Relaxed structures from a DFT study of an adatom of Au on free-standing monolayer 1T-PtSe2

They can include metastable forms and reference structures, such as a clean host or a free molecule. Learned potentials proposed many of the starting structures, and made any amorphous part.

A slab (AuPt25Se50, charge -2, net moment 3 μB), relaxed in r2SCAN+rVV10:
76
Lattice="18.4222 0 0 -9.2111 15.9541 0 0 0 19" pbc="T T F"
Se 12.781 1.122 7.482
Se 14.723 4.285 7.549
Se 9.172 1.086 7.581
Se 16.474 1.129 7.565
Se 10.989 4.297 7.565
Se -1.835 7.45 7.615
Se 12.868 7.462 7.602
Se 0.03 10.627 7.634
Se 1.864 13.824 7.615
Se 0.034 4.227 7.675
Se 7.303 4.256 7.675
Se 1.863 7.438 7.673
Se 5.519 7.452 7.716
Se 9.181 7.486 7.675
Se -3.678 10.641 7.681
Se 3.712 10.636 7.686
Se -1.849 13.827 7.679
Se 5.617 13.815 7.735
Se 5.44 1.05 7.771
Se 3.654 4.219 7.75
Se 7.388 10.686 7.786
Se 11.029 10.708 7.8
Se -5.52 13.823 7.893
Se 1.821 0.937 7.971
Se 9.298 13.84 7.992
Pt 11.041 0.021 8.892
Pt 14.683 0.064 8.901
Pt 9.189 3.209 8.935
Pt 12.859 3.217 8.854
Pt 16.54 3.219 8.927
Pt 11.03 6.393 8.948
Pt 14.729 6.389 8.913
Pt 7.382 0 8.987
Pt 0 6.375 8.971
Pt 3.676 6.377 9.034
Pt 7.355 6.385 9.02
Pt -5.504 9.552 9.002
Pt -1.819 9.564 8.965
Pt 1.855 9.574 8.987
Pt 5.525 9.578 9.049
Pt 0.029 12.764 8.96
Pt 3.704 12.779 8.989
Pt 18.258 0.058 9.121
Pt 1.817 3.172 9.101
Pt 5.503 3.195 9.067
Pt 9.209 9.58 9.087
Pt -3.634 12.741 9.087
Pt 7.39 12.758 9.182
Pt -7.274 12.733 9.3
Pt -5.485 15.912 9.267
Se 11.05 2.146 10.205
Se 14.665 2.179 10.203
Se 12.887 5.314 10.22
Se 3.665 14.95 10.244
Se 7.396 2.127 10.312
Se -1.871 5.331 10.266
Se 9.212 5.315 10.297
Se -3.653 8.476 10.284
Se 0.005 8.503 10.294
Se 11.083 8.479 10.334
Se -1.758 11.665 10.322
Se 1.856 11.709 10.297
Se 0.045 14.903 10.271
Se -0.119 2.2 10.37
Se 1.819 5.337 10.353
Se 5.509 5.323 10.377
Se 3.665 8.52 10.352
Se 7.361 8.507 10.381
Se -5.399 11.569 10.445
Se 5.479 11.69 10.39
Se -3.533 14.869 10.439
Se 3.682 2.174 10.471
Se 9.21 11.653 10.529
Se 7.24 14.838 10.602
Se -6.599 14.482 11.062
Au 9.515 14.806 11.518

A slab (AuPt25Se50, charge +1), relaxed in rev-vdW-DF2:
76
Lattice="18.5935 0 0 -9.2967 16.1024 0 0 0 19" pbc="T T F"
Se 1.869 1.085 7.341
Se 5.574 1.064 7.33
Se 9.3 1.064 7.33
Se 13.006 1.084 7.341
Se 16.734 1.074 7.298
Se 0.014 4.296 7.341
Se 3.706 4.286 7.33
Se 7.437 4.288 7.302
Se 11.169 4.286 7.33
Se 14.861 4.296 7.341
Se -1.859 7.513 7.343
Se 1.85 7.516 7.33
Se 5.573 7.517 7.302
Se 9.302 7.517 7.302
Se 13.025 7.516 7.33
Se -3.716 10.736 7.342
Se -0.002 10.736 7.342
Se 3.713 10.743 7.33
Se 7.437 10.75 7.331
Se 11.162 10.743 7.33
Se 5.584 13.941 7.342
Se 9.291 13.941 7.342
Se -5.58 13.956 7.343
Se -1.859 13.952 7.342
Se 1.861 13.956 7.343
Pt -1.859 3.225 8.642
Pt 5.58 3.223 8.639
Pt 9.295 3.223 8.639
Pt 3.722 6.441 8.639
Pt 7.437 6.441 8.624
Pt 11.153 6.441 8.639
Pt 5.58 9.658 8.639
Pt 9.295 9.658 8.639
Pt -9.293 16.1 8.642
Pt 5.574 16.1 8.642
Pt 3.722 0.001 8.668
Pt 7.437 -0.001 8.659
Pt 11.153 0.001 8.667
Pt 1.881 3.233 8.686
Pt 12.994 3.233 8.685
Pt 0.003 6.443 8.668
Pt 14.872 6.443 8.667
Pt -5.578 9.662 8.66
Pt -1.859 9.662 8.668
Pt 1.859 9.662 8.66
Pt -3.718 12.882 8.668
Pt 0 12.882 8.668
Pt 3.718 12.878 8.668
Pt 7.437 12.856 8.687
Pt 11.157 12.878 8.668
Se -0.051 2.118 9.978
Se 14.925 2.118 9.978
Se 3.738 2.151 9.997
Se 7.437 2.16 9.965
Se 11.137 2.151 9.997
Se -1.859 5.361 9.99
Se 1.873 5.382 9.997
Se 5.587 5.372 9.961
Se 9.288 5.372 9.961
Se 13.002 5.382 9.997
Se -3.722 8.587 9.991
Se 0.004 8.587 9.991
Se 3.73 8.581 9.965
Se 7.437 8.577 9.961
Se 11.145 8.581 9.965
Se -5.58 11.805 9.991
Se -1.859 11.808 9.994
Se 1.862 11.805 9.991
Se 5.572 11.789 9.998
Se 9.303 11.789 9.998
Se -7.443 15.032 9.99
Se -3.717 15.032 9.991
Se -0.001 15.032 9.991
Se 3.724 15.032 9.99
Se 7.437 15.089 9.978
Au 16.737 1.065 11.702

A slab (AuPt25Se50, net moment 1 μB), relaxed in rev-vdW-DF2:
76
Lattice="18.5935 0 0 -9.2967 16.1024 0 0 0 19" pbc="T T F"
Se 1.846 1.072 7.33
Se 5.571 1.066 7.299
Se 9.303 1.066 7.299
Se 13.028 1.071 7.328
Se 16.734 1.073 7.34
Se -0.007 4.284 7.33
Se 3.748 4.311 7.265
Se 7.438 4.291 7.272
Se 11.13 4.31 7.266
Se 14.883 4.285 7.329
Se -1.859 7.512 7.314
Se 1.85 7.512 7.299
Se 5.576 7.516 7.272
Se 9.3 7.516 7.273
Se 13.025 7.513 7.299
Se -3.716 10.737 7.307
Se -0.003 10.737 7.307
Se 3.716 10.744 7.299
Se 7.438 10.703 7.265
Se 11.159 10.744 7.299
Se -5.581 13.957 7.313
Se -1.859 13.952 7.307
Se 1.862 13.957 7.313
Se 5.583 13.967 7.329
Se 9.292 13.967 7.329
Pt 3.719 0.001 8.64
Pt 7.437 0 8.624
Pt 11.156 0.001 8.639
Pt 1.878 3.232 8.632
Pt 5.58 3.223 8.608
Pt 9.296 3.223 8.608
Pt 12.998 3.23 8.632
Pt -3.72 6.441 8.64
Pt 0.001 6.441 8.64
Pt 3.722 6.441 8.607
Pt 7.438 6.441 8.595
Pt 11.154 6.441 8.608
Pt -5.578 9.662 8.625
Pt -1.859 9.661 8.635
Pt 1.86 9.661 8.625
Pt 5.58 9.659 8.608
Pt 9.296 9.659 8.608
Pt -7.438 12.882 8.64
Pt -3.719 12.882 8.635
Pt 0 12.882 8.634
Pt 3.72 12.881 8.639
Pt 7.437 12.861 8.632
Pt -0.001 0 8.669
Pt 14.874 0 8.668
Pt -1.86 3.221 8.668
Se 7.438 2.153 9.939
Se 5.584 5.371 9.927
Se 9.291 5.371 9.927
Se 3.725 8.585 9.939
Se 7.438 8.581 9.927
Se 11.151 8.585 9.94
Se -0.021 2.135 10.008
Se 14.893 2.136 10.006
Se 3.731 2.159 9.952
Se 11.145 2.158 9.952
Se -1.859 5.376 9.979
Se 1.876 5.373 9.952
Se 13 5.372 9.952
Se -3.723 8.59 9.957
Se 0.005 8.59 9.957
Se -5.579 11.804 9.957
Se -1.859 11.809 9.96
Se 1.86 11.804 9.957
Se 5.582 11.793 9.952
Se 9.293 11.793 9.952
Se -7.43 15.025 9.978
Se -3.715 15.032 9.957
Se -0.004 15.032 9.957
Se 3.711 15.024 9.978
Se 7.436 15.051 10.008
Au 16.749 1.077 11.735

A slab (AuPt25Se50, charge -1), relaxed in rev-vdW-DF2:
76
Lattice="18.5935 0 0 -9.2967 16.1024 0 0 0 19" pbc="T T F"
Se 5.646 1.113 7.218
Se 12.945 1.114 7.217
Se 9.296 7.437 7.219
Se 1.833 1.051 7.337
Se 9.296 1.072 7.258
Se 16.76 1.051 7.337
Se 0 4.29 7.3
Se 3.709 4.288 7.285
Se 7.436 4.295 7.259
Se 11.157 4.295 7.259
Se 14.884 4.288 7.285
Se -1.856 7.516 7.287
Se 1.856 7.516 7.287
Se 5.578 7.526 7.285
Se 13.015 7.526 7.285
Se -3.723 10.737 7.3
Se 0 10.731 7.287
Se 3.723 10.737 7.3
Se 7.443 10.769 7.337
Se 11.149 10.769 7.337
Se -5.611 13.944 7.336
Se 5.611 13.944 7.337
Se -1.869 13.951 7.284
Se 1.869 13.95 7.285
Se 9.297 13.955 7.393
Pt 3.732 0.007 8.604
Pt 7.438 0.002 8.594
Pt 11.155 0.002 8.594
Pt 14.861 0.008 8.604
Pt -1.859 3.217 8.629
Pt 1.859 3.218 8.629
Pt 5.58 3.22 8.594
Pt 9.296 3.221 8.58
Pt 13.013 3.22 8.594
Pt -3.72 6.441 8.606
Pt 0 6.441 8.617
Pt 3.719 6.441 8.606
Pt 7.439 6.44 8.595
Pt 11.154 6.44 8.594
Pt 9.296 9.647 8.605
Pt -5.58 9.663 8.629
Pt -1.86 9.662 8.617
Pt 1.86 9.662 8.617
Pt 5.58 9.664 8.63
Pt -3.722 12.883 8.629
Pt 0 12.883 8.606
Pt 3.721 12.883 8.629
Pt 7.44 12.884 8.709
Pt 11.153 12.884 8.708
Pt -9.297 16.099 8.709
Se 3.736 2.144 9.928
Se 7.44 2.149 9.908
Se 11.153 2.149 9.908
Se 14.857 2.144 9.927
Se -1.865 5.372 9.939
Se 1.864 5.372 9.939
Se 5.577 5.368 9.931
Se 9.297 5.364 9.909
Se 13.016 5.368 9.93
Se -3.717 8.581 9.939
Se 0 8.588 9.942
Se 3.717 8.581 9.94
Se 7.449 8.575 9.929
Se 11.145 8.575 9.928
Se -1.853 11.811 9.939
Se 1.853 11.811 9.939
Se -3.713 15.046 9.928
Se 0 15.028 9.93
Se 3.712 15.046 9.928
Se 0 2.171 9.983
Se -5.558 11.797 9.983
Se 5.557 11.797 9.984
Se 9.297 11.804 10.049
Se -7.433 15.031 10.049
Se 7.434 15.031 10.05
Au 9.288 13.96 11.783
